Relaxed structures from a DFT study of these cases:
- a 2-atom Pt cluster on Ag(111)
- a single Pt adatom on Ag(111)
- a 3-atom Pt cluster on Ag(111)
- a 4-atom Pt cluster on Ag(111)
- a 5-atom Pt cluster on Ag(111)
- a 6-atom Pt cluster on Ag(111)

They can include metastable forms and reference structures, such as a clean host or a free molecule. Learned potentials proposed many of the starting structures, and made any amorphous part.

A slab (Ag64Pt4), relaxed in PBEsol with the first 32 atoms held:
68
Lattice="11.467 0 0 5.7335 9.9307 0 0 0 25.4569" pbc="T T F"
Ag 1.433 0.827 1.989
Ag 4.3 0.827 1.989
Ag 7.167 0.827 1.989
Ag 10.034 0.827 1.989
Ag 2.867 3.31 1.989
Ag 5.734 3.31 1.989
Ag 8.601 3.31 1.989
Ag 11.467 3.31 1.989
Ag 4.3 5.793 1.989
Ag 7.167 5.793 1.989
Ag 10.034 5.793 1.989
Ag 12.901 5.793 1.989
Ag 5.734 8.275 1.989
Ag 8.601 8.275 1.989
Ag 11.467 8.275 1.989
Ag 14.333 8.275 1.989
Ag 2.867 1.655 4.33
Ag 5.734 1.655 4.33
Ag 8.601 1.655 4.33
Ag 11.467 1.655 4.33
Ag 4.3 4.138 4.33
Ag 7.167 4.138 4.33
Ag 10.034 4.138 4.33
Ag 12.901 4.138 4.33
Ag 5.734 6.621 4.33
Ag 8.601 6.621 4.33
Ag 11.467 6.621 4.33
Ag 14.333 6.621 4.33
Ag 7.167 9.103 4.33
Ag 10.034 9.103 4.33
Ag 12.9 9.103 4.33
Ag 15.767 9.103 4.33
Ag 10.033 2.522 6.609
Ag 12.881 2.522 6.636
Ag 8.573 5 6.618
Ag 12.883 7.42 6.619
Ag 5.741 9.911 6.564
Ag 8.677 9.913 6.573
Ag 14.288 9.91 6.592
Ag 5.76 0.023 6.743
Ag 4.287 2.473 6.675
Ag 7.165 2.453 6.677
Ag 11.45 4.935 6.692
Ag 2.874 4.964 6.662
Ag 5.732 4.955 6.659
Ag 10.038 7.441 6.653
Ag 4.322 7.458 6.666
Ag 7.146 7.49 6.703
Ag 1.526 0.734 8.696
Ag 10.019 0.814 8.69
Ag 8.543 3.439 8.894
Ag 14.252 8.179 8.892
Ag 5.733 3.298 8.994
Ag 2.866 3.359 9.002
Ag 4.304 5.807 8.981
Ag 10.031 5.792 8.986
Ag 12.856 5.75 8.968
Ag 7.13 5.853 8.974
Ag 8.623 8.26 8.998
Ag 11.463 8.27 8.985
Ag 4.346 0.817 9.098
Ag 7.269 0.831 9.309
Ag 11.441 3.246 9.275
Ag 5.686 8.323 9.257
Pt 11.609 0.89 10.917
Pt 2.527 1.633 10.985
Pt 9.321 2.064 10.972
Pt 15.18 9.427 11.001

A slab (Ag64Pt4, net moment 2 μB), relaxed in RPBE with the first 32 atoms held:
68
Lattice="11.9102 0 0 5.9551 10.3145 0 0 0 26.4407" pbc="T T F"
Ag 1.488 0.859 2.066
Ag 4.466 0.859 2.066
Ag 7.444 0.859 2.066
Ag 10.421 0.859 2.066
Ag 2.978 3.438 2.066
Ag 5.955 3.438 2.066
Ag 8.933 3.438 2.066
Ag 11.911 3.438 2.066
Ag 4.466 6.017 2.066
Ag 7.444 6.017 2.066
Ag 10.421 6.017 2.066
Ag 13.399 6.017 2.066
Ag 5.955 8.595 2.066
Ag 8.933 8.595 2.066
Ag 11.911 8.595 2.066
Ag 14.887 8.595 2.066
Ag 2.978 1.719 4.497
Ag 5.955 1.719 4.497
Ag 8.933 1.719 4.497
Ag 11.911 1.719 4.497
Ag 4.466 4.298 4.497
Ag 7.444 4.298 4.497
Ag 10.421 4.298 4.497
Ag 13.399 4.298 4.497
Ag 5.955 6.877 4.497
Ag 8.933 6.877 4.497
Ag 11.911 6.877 4.497
Ag 14.887 6.877 4.497
Ag 7.444 9.455 4.497
Ag 10.421 9.455 4.497
Ag 13.399 9.455 4.497
Ag 16.377 9.455 4.497
Ag 4.466 2.578 6.869
Ag 7.448 2.574 6.896
Ag 10.421 2.585 6.908
Ag 13.394 2.574 6.896
Ag 8.903 5.14 6.857
Ag 11.939 5.14 6.857
Ag 5.954 5.163 6.896
Ag 14.889 5.163 6.896
Ag 7.449 7.732 6.909
Ag 13.393 7.732 6.909
Ag 16.376 7.743 6.916
Ag 10.421 7.77 6.858
Ag 8.926 10.312 6.896
Ag 11.916 10.312 6.896
Ag 14.894 10.31 6.916
Ag 17.858 10.31 6.916
Ag 10.421 6.016 9.064
Ag 1.494 0.862 9.312
Ag 4.466 0.879 9.291
Ag 7.438 0.863 9.312
Ag 2.995 3.428 9.291
Ag 5.937 3.428 9.291
Ag 8.892 3.389 9.343
Ag 11.951 3.389 9.343
Ag 4.466 6.01 9.312
Ag 7.381 6.006 9.343
Ag 13.461 6.005 9.343
Ag 8.91 8.655 9.343
Ag 11.932 8.655 9.343
Ag 10.421 0.866 9.361
Ag 5.961 8.591 9.361
Ag 14.881 8.591 9.361
Pt 10.421 4.428 11.368
Pt 9.046 6.811 11.369
Pt 11.797 6.81 11.369
Pt 10.421 6.016 13.399

A slab (Ag64Pt4, net moment 1.3 μB), relaxed in PBEsol with the first 32 atoms held:
68
Lattice="11.467 0 0 5.7335 9.9307 0 0 0 25.4569" pbc="T T F"
Ag 1.433 0.827 1.989
Ag 4.3 0.827 1.989
Ag 7.167 0.827 1.989
Ag 10.034 0.827 1.989
Ag 2.867 3.31 1.989
Ag 5.734 3.31 1.989
Ag 8.601 3.31 1.989
Ag 11.467 3.31 1.989
Ag 4.3 5.793 1.989
Ag 7.167 5.793 1.989
Ag 10.034 5.793 1.989
Ag 12.901 5.793 1.989
Ag 5.734 8.275 1.989
Ag 8.601 8.275 1.989
Ag 11.467 8.275 1.989
Ag 14.333 8.275 1.989
Ag 2.867 1.655 4.33
Ag 5.734 1.655 4.33
Ag 8.601 1.655 4.33
Ag 11.467 1.655 4.33
Ag 4.3 4.138 4.33
Ag 7.167 4.138 4.33
Ag 10.034 4.138 4.33
Ag 12.901 4.138 4.33
Ag 5.734 6.621 4.33
Ag 8.601 6.621 4.33
Ag 11.467 6.621 4.33
Ag 14.333 6.621 4.33
Ag 7.167 9.103 4.33
Ag 10.034 9.103 4.33
Ag 12.9 9.103 4.33
Ag 15.767 9.103 4.33
Ag 2.861 0.003 6.641
Ag 5.739 0.003 6.641
Ag 1.433 2.476 6.641
Ag 4.3 2.482 6.621
Ag 7.167 2.476 6.641
Ag 8.571 4.948 6.607
Ag 11.496 4.948 6.607
Ag 2.872 4.969 6.641
Ag 5.728 4.969 6.641
Ag 10.034 7.481 6.607
Ag 10.034 2.488 6.658
Ag 7.172 7.445 6.658
Ag 12.895 7.445 6.658
Ag 15.767 7.455 6.665
Ag 14.34 9.927 6.665
Ag 17.194 9.927 6.665
Ag 10.034 5.792 8.736
Ag 4.3 0.848 8.947
Ag 2.885 3.299 8.947
Ag 5.715 3.3 8.947
Ag 1.438 0.83 8.972
Ag 7.162 0.83 8.972
Ag 10.033 0.836 9.015
Ag 8.553 3.263 8.985
Ag 11.514 3.263 8.985
Ag 4.3 5.787 8.972
Ag 7.102 5.775 8.985
Ag 12.965 5.775 8.985
Ag 5.741 8.271 9.016
Ag 8.583 8.34 8.985
Ag 11.484 8.34 8.985
Ag 14.326 8.271 9.016
Pt 10.034 4.235 10.964
Pt 8.685 6.571 10.964
Pt 11.383 6.571 10.964
Pt 10.034 5.793 12.954

A slab (Ag64Pt5), relaxed in r2SCAN+rVV10 with the first 32 atoms held:
69
Lattice="11.5315 0 0 5.7657 9.9866 0 0 0 25.6" pbc="T T F"
Ag 1.441 0.832 2
Ag 4.324 0.832 2
Ag 7.207 0.832 2
Ag 10.09 0.832 2
Ag 2.883 3.329 2
Ag 5.766 3.329 2
Ag 8.649 3.329 2
Ag 11.532 3.329 2
Ag 4.324 5.826 2
Ag 7.207 5.826 2
Ag 10.09 5.826 2
Ag 12.973 5.826 2
Ag 5.766 8.322 2
Ag 8.649 8.322 2
Ag 11.532 8.322 2
Ag 14.414 8.322 2
Ag 2.883 1.664 4.354
Ag 5.766 1.664 4.354
Ag 8.649 1.664 4.354
Ag 11.532 1.664 4.354
Ag 4.324 4.161 4.354
Ag 7.207 4.161 4.354
Ag 10.09 4.161 4.354
Ag 12.973 4.161 4.354
Ag 5.766 6.658 4.354
Ag 8.649 6.658 4.354
Ag 11.532 6.658 4.354
Ag 14.414 6.658 4.354
Ag 7.207 9.154 4.354
Ag 10.09 9.154 4.354
Ag 12.973 9.154 4.354
Ag 15.856 9.154 4.354
Ag 2.866 0.035 6.632
Ag 10.113 7.458 6.602
Ag 13.029 7.478 6.631
Ag 5.744 0.044 6.671
Ag 8.612 0.025 6.708
Ag 4.295 2.53 6.674
Ag 7.188 2.467 6.728
Ag 10.093 2.503 6.698
Ag 12.955 2.501 6.701
Ag 5.769 4.98 6.696
Ag 8.637 4.971 6.676
Ag 11.553 5.018 6.736
Ag 14.391 5.028 6.73
Ag 4.375 7.498 6.671
Ag 7.202 7.463 6.657
Ag 5.767 9.975 6.729
Ag 8.718 8.341 8.771
Ag 11.61 8.313 8.773
Ag 14.582 8.314 8.931
Ag 10.079 0.837 9.044
Ag 4.217 0.967 9.003
Ag 5.74 3.307 9.043
Ag 8.595 3.256 9.037
Ag 2.825 3.414 9.041
Ag 11.506 3.358 9.05
Ag 9.985 5.71 9.013
Ag 4.326 5.825 9.039
Ag 1.39 0.906 9.095
Ag 7.151 5.763 9.078
Ag 5.886 8.322 9.153
Ag 7.17 0.762 9.331
Ag 12.948 5.897 9.342
Pt 8.453 7.028 11.088
Pt 10.982 7.053 11.1
Pt 8.433 9.598 11.11
Pt 10.955 9.585 11.085
Pt 13.199 8.348 11.151

A slab (Ag64Pt5, net moment 2.9 μB), relaxed in r2SCAN+rVV10 with the first 32 atoms held:
69
Lattice="11.5315 0 0 5.7657 9.9866 0 0 0 25.6" pbc="T T F"
Ag 1.441 0.832 2
Ag 4.324 0.832 2
Ag 7.207 0.832 2
Ag 10.09 0.832 2
Ag 2.883 3.329 2
Ag 5.766 3.329 2
Ag 8.649 3.329 2
Ag 11.532 3.329 2
Ag 4.324 5.826 2
Ag 7.207 5.826 2
Ag 10.09 5.826 2
Ag 12.973 5.826 2
Ag 5.766 8.322 2
Ag 8.649 8.322 2
Ag 11.532 8.322 2
Ag 14.414 8.322 2
Ag 2.883 1.664 4.354
Ag 5.766 1.664 4.354
Ag 8.649 1.664 4.354
Ag 11.532 1.664 4.354
Ag 4.324 4.161 4.354
Ag 7.207 4.161 4.354
Ag 10.09 4.161 4.354
Ag 12.973 4.161 4.354
Ag 5.766 6.658 4.354
Ag 8.649 6.658 4.354
Ag 11.532 6.658 4.354
Ag 14.414 6.658 4.354
Ag 7.207 9.154 4.354
Ag 10.09 9.154 4.354
Ag 12.973 9.154 4.354
Ag 15.856 9.154 4.354
Ag 7.181 2.512 6.604
Ag 10.128 2.47 6.641
Ag 8.644 5.049 6.634
Ag 11.481 9.963 6.634
Ag 14.456 9.966 6.64
Ag 2.887 0.004 6.713
Ag 4.314 2.489 6.703
Ag 12.97 2.505 6.713
Ag 5.768 5.006 6.703
Ag 11.519 4.977 6.729
Ag 14.412 4.995 6.707
Ag 7.206 7.484 6.714
Ag 10.113 7.477 6.733
Ag 12.98 7.508 6.73
Ag 15.847 7.488 6.713
Ag 5.792 9.971 6.681
Ag 7.194 0.78 8.746
Ag 8.688 3.369 8.747
Ag 10.17 0.785 9.016
Ag 5.693 3.37 9.012
Ag 12.963 5.83 9.04
Ag 8.66 8.315 9.044
Ag 1.464 0.825 9.053
Ag 2.864 3.332 9.052
Ag 4.312 5.839 9.052
Ag 10.081 5.813 9.126
Ag 5.783 8.305 9.053
Ag 11.539 8.338 9.128
Ag 4.314 0.833 9.154
Ag 11.541 3.312 9.17
Ag 7.201 5.832 9.156
Ag 14.434 8.32 9.168
Pt 8.396 0.299 11.096
Pt 6.14 1.593 11.074
Pt 9.702 2.56 11.097
Pt 7.453 3.868 11.075
Pt 7.904 2.091 12.937

A slab (Ag64Pt5, net moment 1.3 μB), relaxed in r2SCAN+rVV10 with the first 32 atoms held:
69
Lattice="11.5315 0 0 5.7657 9.9866 0 0 0 25.6" pbc="T T F"
Ag 1.441 0.832 2
Ag 4.324 0.832 2
Ag 7.207 0.832 2
Ag 10.09 0.832 2
Ag 2.883 3.329 2
Ag 5.766 3.329 2
Ag 8.649 3.329 2
Ag 11.532 3.329 2
Ag 4.324 5.826 2
Ag 7.207 5.826 2
Ag 10.09 5.826 2
Ag 12.973 5.826 2
Ag 5.766 8.322 2
Ag 8.649 8.322 2
Ag 11.532 8.322 2
Ag 14.414 8.322 2
Ag 2.883 1.664 4.354
Ag 5.766 1.664 4.354
Ag 8.649 1.664 4.354
Ag 11.532 1.664 4.354
Ag 4.324 4.161 4.354
Ag 7.207 4.161 4.354
Ag 10.09 4.161 4.354
Ag 12.973 4.161 4.354
Ag 5.766 6.658 4.354
Ag 8.649 6.658 4.354
Ag 11.532 6.658 4.354
Ag 14.414 6.658 4.354
Ag 7.207 9.154 4.354
Ag 10.09 9.154 4.354
Ag 12.973 9.154 4.354
Ag 15.856 9.154 4.354
Ag 7.182 2.47 6.642
Ag 10.128 2.478 6.644
Ag 8.623 5.02 6.635
Ag 8.652 0.005 6.72
Ag 1.447 2.494 6.702
Ag 4.324 2.495 6.688
Ag 5.752 4.992 6.681
Ag 11.545 4.975 6.664
Ag 14.415 4.998 6.701
Ag 7.204 7.504 6.685
Ag 10.103 7.519 6.654
Ag 12.973 7.486 6.713
Ag 15.851 7.495 6.718
Ag 8.651 9.981 6.688
Ag 11.548 9.985 6.721
Ag 17.292 9.981 6.712
Ag 8.676 3.304 8.778
Ag 10.128 5.843 8.853
Pt 7.097 5.882 8.93
Ag 1.457 0.826 9.04
Ag 4.322 0.835 9.034
Ag 2.893 3.323 9.045
Ag 5.73 3.323 9.037
Ag 7.194 0.831 9.11
Ag 10.13 0.784 9.09
Ag 11.592 3.3 9.092
Ag 4.331 5.824 9.072
Ag 13.019 5.817 9.068
Ag 5.781 8.312 9.08
Ag 11.534 8.343 9.084
Ag 14.41 8.324 9.092
Ag 8.645 8.355 9.056
Pt 7.391 4.2 11.003
Pt 8.627 6.511 11.027
Pt 8.712 1.92 11.129
Pt 9.968 4.196 11.099
Ag 11.398 6.521 11.242

A slab (Ag64Pt5), relaxed in RPBE with the first 32 atoms held:
69
Lattice="11.9102 0 0 5.9551 10.3145 0 0 0 26.4407" pbc="T T F"
Ag 1.488 0.859 2.066
Ag 4.466 0.859 2.066
Ag 7.444 0.859 2.066
Ag 10.421 0.859 2.066
Ag 2.978 3.438 2.066
Ag 5.955 3.438 2.066
Ag 8.933 3.438 2.066
Ag 11.911 3.438 2.066
Ag 4.466 6.017 2.066
Ag 7.444 6.017 2.066
Ag 10.421 6.017 2.066
Ag 13.399 6.017 2.066
Ag 5.955 8.595 2.066
Ag 8.933 8.595 2.066
Ag 11.911 8.595 2.066
Ag 14.887 8.595 2.066
Ag 2.978 1.719 4.497
Ag 5.955 1.719 4.497
Ag 8.933 1.719 4.497
Ag 11.911 1.719 4.497
Ag 4.466 4.298 4.497
Ag 7.444 4.298 4.497
Ag 10.421 4.298 4.497
Ag 13.399 4.298 4.497
Ag 5.955 6.877 4.497
Ag 8.933 6.877 4.497
Ag 11.911 6.877 4.497
Ag 14.887 6.877 4.497
Ag 7.444 9.455 4.497
Ag 10.421 9.455 4.497
Ag 13.399 9.455 4.497
Ag 16.377 9.455 4.497
Ag 10.441 7.706 6.821
Ag 13.451 7.722 6.835
Ag 2.967 0.03 6.851
Ag 5.932 0.041 6.882
Ag 8.894 0.018 6.922
Ag 7.423 2.544 6.933
Ag 4.438 2.606 6.892
Ag 10.423 2.585 6.902
Ag 13.384 2.574 6.918
Ag 5.969 5.149 6.915
Ag 8.924 5.138 6.9
Ag 14.861 5.191 6.935
Ag 4.508 7.747 6.883
Ag 7.443 7.707 6.864
Ag 5.966 10.309 6.938
Ag 11.927 5.184 6.955
Ag 11.999 8.582 9.047
Ag 8.981 8.609 9.062
Ag 15.04 8.58 9.227
Ag 10.413 0.86 9.312
Ag 4.36 1.001 9.314
Ag 5.937 3.423 9.317
Ag 8.876 3.352 9.311
Ag 2.915 3.529 9.317
Ag 11.888 3.451 9.322
Ag 10.314 5.886 9.329
Ag 4.469 6.011 9.312
Ag 1.454 0.915 9.423
Ag 7.403 5.965 9.411
Ag 6.047 8.589 9.391
Ag 7.401 0.78 9.668
Ag 13.365 6.087 9.69
Pt 8.795 7.279 11.447
Pt 11.356 7.307 11.429
Pt 11.341 9.877 11.413
Pt 13.612 8.607 11.501
Pt 8.788 9.9 11.464

A slab (Ag64Pt5), relaxed in PBEsol with the first 32 atoms held:
69
Lattice="11.467 0 0 5.7335 9.9307 0 0 0 25.4569" pbc="T T F"
Ag 1.433 0.827 1.989
Ag 4.3 0.827 1.989
Ag 7.167 0.827 1.989
Ag 10.034 0.827 1.989
Ag 2.867 3.31 1.989
Ag 5.734 3.31 1.989
Ag 8.601 3.31 1.989
Ag 11.467 3.31 1.989
Ag 4.3 5.793 1.989
Ag 7.167 5.793 1.989
Ag 10.034 5.793 1.989
Ag 12.901 5.793 1.989
Ag 5.734 8.275 1.989
Ag 8.601 8.275 1.989
Ag 11.467 8.275 1.989
Ag 14.333 8.275 1.989
Ag 2.867 1.655 4.33
Ag 5.734 1.655 4.33
Ag 8.601 1.655 4.33
Ag 11.467 1.655 4.33
Ag 4.3 4.138 4.33
Ag 7.167 4.138 4.33
Ag 10.034 4.138 4.33
Ag 12.901 4.138 4.33
Ag 5.734 6.621 4.33
Ag 8.601 6.621 4.33
Ag 11.467 6.621 4.33
Ag 14.333 6.621 4.33
Ag 7.167 9.103 4.33
Ag 10.034 9.103 4.33
Ag 12.9 9.103 4.33
Ag 15.767 9.103 4.33
Ag 2.85 0.035 6.596
Ag 5.711 0.043 6.635
Ag 4.27 2.515 6.636
Ag 8.589 4.942 6.638
Ag 7.163 7.421 6.62
Ag 10.057 7.417 6.566
Ag 12.955 7.436 6.596
Ag 4.351 7.455 6.631
Ag 8.564 0.024 6.67
Ag 7.147 2.453 6.688
Ag 10.036 2.488 6.66
Ag 12.881 2.488 6.663
Ag 5.736 4.951 6.656
Ag 11.488 4.989 6.699
Ag 14.311 5 6.69
Ag 5.734 9.919 6.689
Ag 8.67 8.295 8.726
Ag 11.543 8.268 8.732
Ag 14.502 8.268 8.877
Ag 10.023 0.833 8.985
Ag 1.382 0.902 9.04
Ag 4.192 0.961 8.954
Ag 8.546 3.238 8.979
Ag 5.708 3.289 8.983
Ag 11.441 3.339 8.991
Ag 2.808 3.396 8.982
Ag 7.11 5.731 9.022
Ag 9.927 5.681 8.964
Ag 4.302 5.792 8.98
Ag 5.855 8.275 9.091
Ag 7.128 0.756 9.274
Ag 12.874 5.866 9.286
Pt 8.401 6.983 11.022
Pt 10.924 7.006 11.042
Pt 8.382 9.549 11.044
Pt 10.895 9.539 11.029
Pt 13.128 8.302 11.081

A slab (Ag64Pt5, net moment 1.7 μB), relaxed in RPBE with the first 32 atoms held:
69
Lattice="11.9102 0 0 5.9551 10.3145 0 0 0 26.4407" pbc="T T F"
Ag 1.488 0.859 2.066
Ag 4.466 0.859 2.066
Ag 7.444 0.859 2.066
Ag 10.421 0.859 2.066
Ag 2.978 3.438 2.066
Ag 5.955 3.438 2.066
Ag 8.933 3.438 2.066
Ag 11.911 3.438 2.066
Ag 4.466 6.017 2.066
Ag 7.444 6.017 2.066
Ag 10.421 6.017 2.066
Ag 13.399 6.017 2.066
Ag 5.955 8.595 2.066
Ag 8.933 8.595 2.066
Ag 11.911 8.595 2.066
Ag 14.887 8.595 2.066
Ag 2.978 1.719 4.497
Ag 5.955 1.719 4.497
Ag 8.933 1.719 4.497
Ag 11.911 1.719 4.497
Ag 4.466 4.298 4.497
Ag 7.444 4.298 4.497
Ag 10.421 4.298 4.497
Ag 13.399 4.298 4.497
Ag 5.955 6.877 4.497
Ag 8.933 6.877 4.497
Ag 11.911 6.877 4.497
Ag 14.887 6.877 4.497
Ag 7.444 9.455 4.497
Ag 10.421 9.455 4.497
Ag 13.399 9.455 4.497
Ag 16.377 9.455 4.497
Ag 7.42 2.593 6.817
Ag 8.927 5.211 6.845
Ag 11.861 10.292 6.845
Ag 2.984 0.006 6.926
Ag 4.459 2.571 6.918
Ag 10.458 2.552 6.854
Ag 13.394 2.588 6.925
Ag 11.897 5.139 6.942
Ag 5.958 5.167 6.918
Ag 14.885 5.159 6.915
Ag 7.442 7.727 6.927
Ag 10.445 7.723 6.942
Ag 16.366 7.735 6.925
Ag 13.408 7.757 6.943
Ag 5.979 10.3 6.894
Ag 14.929 10.295 6.854
Ag 7.428 0.801 9.029
Ag 8.976 3.483 9.029
Ag 10.504 0.811 9.314
Ag 1.516 0.852 9.333
Ag 2.955 3.442 9.331
Ag 5.88 3.48 9.311
Ag 4.452 6.033 9.331
Ag 13.39 6.021 9.322
Ag 5.975 8.575 9.333
Ag 8.943 8.589 9.326
Ag 10.414 6.006 9.411
Ag 11.916 8.609 9.412
Ag 4.464 0.866 9.463
Ag 11.913 3.415 9.477
Ag 7.437 6.014 9.464
Ag 14.909 8.603 9.476
Pt 8.673 0.332 11.418
Pt 6.362 1.656 11.397
Pt 10.001 2.633 11.418
Pt 7.7 3.972 11.398
Pt 8.166 2.158 13.281

A slab (Ag64Pt5, net moment 0.9 μB), relaxed in PBEsol with the first 32 atoms held:
69
Lattice="11.467 0 0 5.7335 9.9307 0 0 0 25.4569" pbc="T T F"
Ag 1.433 0.827 1.989
Ag 4.3 0.827 1.989
Ag 7.167 0.827 1.989
Ag 10.034 0.827 1.989
Ag 2.867 3.31 1.989
Ag 5.734 3.31 1.989
Ag 8.601 3.31 1.989
Ag 11.467 3.31 1.989
Ag 4.3 5.793 1.989
Ag 7.167 5.793 1.989
Ag 10.034 5.793 1.989
Ag 12.901 5.793 1.989
Ag 5.734 8.275 1.989
Ag 8.601 8.275 1.989
Ag 11.467 8.275 1.989
Ag 14.333 8.275 1.989
Ag 2.867 1.655 4.33
Ag 5.734 1.655 4.33
Ag 8.601 1.655 4.33
Ag 11.467 1.655 4.33
Ag 4.3 4.138 4.33
Ag 7.167 4.138 4.33
Ag 10.034 4.138 4.33
Ag 12.901 4.138 4.33
Ag 5.734 6.621 4.33
Ag 8.601 6.621 4.33
Ag 11.467 6.621 4.33
Ag 14.333 6.621 4.33
Ag 7.167 9.103 4.33
Ag 10.034 9.103 4.33
Ag 12.9 9.103 4.33
Ag 15.767 9.103 4.33
Ag 7.142 2.497 6.566
Ag 10.072 2.457 6.602
Ag 8.595 5.018 6.597
Ag 5.761 9.915 6.639
Ag 11.419 9.909 6.598
Ag 14.375 9.91 6.602
Ag 2.87 0.003 6.671
Ag 4.29 2.474 6.662
Ag 12.899 2.49 6.67
Ag 5.736 4.978 6.662
Ag 11.455 4.95 6.688
Ag 14.331 4.967 6.665
Ag 7.166 7.443 6.671
Ag 10.057 7.435 6.691
Ag 15.76 7.445 6.67
Ag 12.907 7.466 6.688
Ag 7.158 0.777 8.7
Ag 8.64 3.344 8.701
Ag 1.457 0.82 8.989
Ag 10.116 0.779 8.958
Ag 2.851 3.312 8.989
Ag 5.663 3.35 8.954
Ag 4.291 5.805 8.989
Ag 12.893 5.797 8.979
Ag 5.752 8.258 8.989
Ag 8.613 8.268 8.982
Ag 4.288 0.826 9.091
Ag 11.483 3.294 9.107
Ag 7.162 5.802 9.092
Ag 10.025 5.778 9.064
Ag 11.477 8.292 9.066
Ag 14.356 8.269 9.106
Pt 8.363 0.283 11.014
Pt 6.089 1.587 10.992
Pt 9.667 2.543 11.014
Pt 7.402 3.86 10.992
Pt 7.862 2.078 12.822

A slab (Ag64Pt6, net moment 1.6 μB), relaxed in r2SCAN+rVV10 with the first 32 atoms held:
70
Lattice="11.5315 0 0 5.7657 9.9866 0 0 0 25.6" pbc="T T F"
Ag 1.441 0.832 2
Ag 4.324 0.832 2
Ag 7.207 0.832 2
Ag 10.09 0.832 2
Ag 2.883 3.329 2
Ag 5.766 3.329 2
Ag 8.649 3.329 2
Ag 11.532 3.329 2
Ag 4.324 5.826 2
Ag 7.207 5.826 2
Ag 10.09 5.826 2
Ag 12.973 5.826 2
Ag 5.766 8.322 2
Ag 8.649 8.322 2
Ag 11.532 8.322 2
Ag 14.414 8.322 2
Ag 2.883 1.664 4.354
Ag 5.766 1.664 4.354
Ag 8.649 1.664 4.354
Ag 11.532 1.664 4.354
Ag 4.324 4.161 4.354
Ag 7.207 4.161 4.354
Ag 10.09 4.161 4.354
Ag 12.973 4.161 4.354
Ag 5.766 6.658 4.354
Ag 8.649 6.658 4.354
Ag 11.532 6.658 4.354
Ag 14.414 6.658 4.354
Ag 7.207 9.154 4.354
Ag 10.09 9.154 4.354
Ag 12.973 9.154 4.354
Ag 15.856 9.154 4.354
Ag 7.184 2.483 6.643
Ag 10.114 2.483 6.643
Ag 8.649 5.021 6.643
Ag 0.021 0.001 6.691
Ag 5.745 0.001 6.691
Ag 1.45 2.478 6.691
Ag 4.316 2.478 6.69
Ag 2.883 4.983 6.698
Ag 5.763 4.995 6.672
Ag 11.534 4.995 6.672
Ag 4.333 7.495 6.698
Ag 7.219 7.507 6.691
Ag 10.079 7.507 6.691
Ag 12.964 7.495 6.699
Ag 14.414 9.984 6.672
Ag 2.883 0 6.803
Ag 8.649 3.329 8.806
Ag 7.203 0.736 8.978
Ag 10.095 0.736 8.978
Ag 5.681 3.373 8.978
Ag 11.617 3.373 8.978
Ag 4.299 5.84 9.044
Ag 12.999 5.84 9.044
Ag 7.126 5.877 8.978
Ag 10.171 5.877 8.978
Ag 14.414 8.292 9.044
Ag 2.883 3.316 9.051
Ag 5.777 8.329 9.052
Ag 11.52 8.329 9.052
Ag 1.431 0.838 9.19
Ag 4.334 0.838 9.19
Ag 8.649 8.31 9.191
Pt 8.649 1.756 11.092
Pt 7.286 4.115 11.092
Pt 10.011 4.115 11.092
Pt 6.085 1.849 11.191
Pt 11.212 1.849 11.191
Pt 8.649 6.288 11.191

A slab (Ag64Pt6, net moment 1.9 μB), relaxed in r2SCAN+rVV10 with the first 32 atoms held:
70
Lattice="11.5315 0 0 5.7657 9.9866 0 0 0 25.6" pbc="T T F"
Ag 1.441 0.832 2
Ag 4.324 0.832 2
Ag 7.207 0.832 2
Ag 10.09 0.832 2
Ag 2.883 3.329 2
Ag 5.766 3.329 2
Ag 8.649 3.329 2
Ag 11.532 3.329 2
Ag 4.324 5.826 2
Ag 7.207 5.826 2
Ag 10.09 5.826 2
Ag 12.973 5.826 2
Ag 5.766 8.322 2
Ag 8.649 8.322 2
Ag 11.532 8.322 2
Ag 14.414 8.322 2
Ag 2.883 1.664 4.354
Ag 5.766 1.664 4.354
Ag 8.649 1.664 4.354
Ag 11.532 1.664 4.354
Ag 4.324 4.161 4.354
Ag 7.207 4.161 4.354
Ag 10.09 4.161 4.354
Ag 12.973 4.161 4.354
Ag 5.766 6.658 4.354
Ag 8.649 6.658 4.354
Ag 11.532 6.658 4.354
Ag 14.414 6.658 4.354
Ag 7.207 9.154 4.354
Ag 10.09 9.154 4.354
Ag 12.973 9.154 4.354
Ag 15.856 9.154 4.354
Ag 8.614 4.952 6.644
Ag 10.051 7.481 6.606
Ag 13.021 7.486 6.632
Ag 2.867 0.02 6.683
Ag 5.745 0.03 6.653
Ag 8.634 0.017 6.736
Ag 7.18 2.45 6.673
Ag 4.304 2.515 6.692
Ag 10.127 2.511 6.708
Ag 12.957 2.525 6.731
Ag 2.922 5.006 6.681
Ag 5.803 4.997 6.736
Ag 11.577 4.99 6.683
Ag 4.348 7.505 6.696
Ag 7.219 7.46 6.742
Ag 5.768 9.982 6.714
Ag 10.053 5.777 8.802
Ag 11.524 8.271 8.75
Ag 8.544 3.16 8.926
Ag 13.12 5.861 9.025
Ag 8.617 8.457 9.027
Ag 10.105 0.837 9.059
Ag 1.409 0.912 9.053
Ag 4.284 0.933 9.058
Ag 5.758 3.331 9.051
Ag 2.862 3.378 9.053
Ag 4.418 5.836 9.052
Ag 5.821 8.326 9.063
Ag 14.526 8.331 9.078
Ag 7.13 0.702 9.231
Ag 11.492 3.405 9.327
Ag 7.285 5.817 9.333
Pt 9.255 4.343 11.127
Pt 11.478 5.62 11.14
Pt 9.19 6.906 11.148
Pt 12.792 7.884 11.081
Pt 10.493 9.185 11.056
Pt 11.035 7.5 12.937
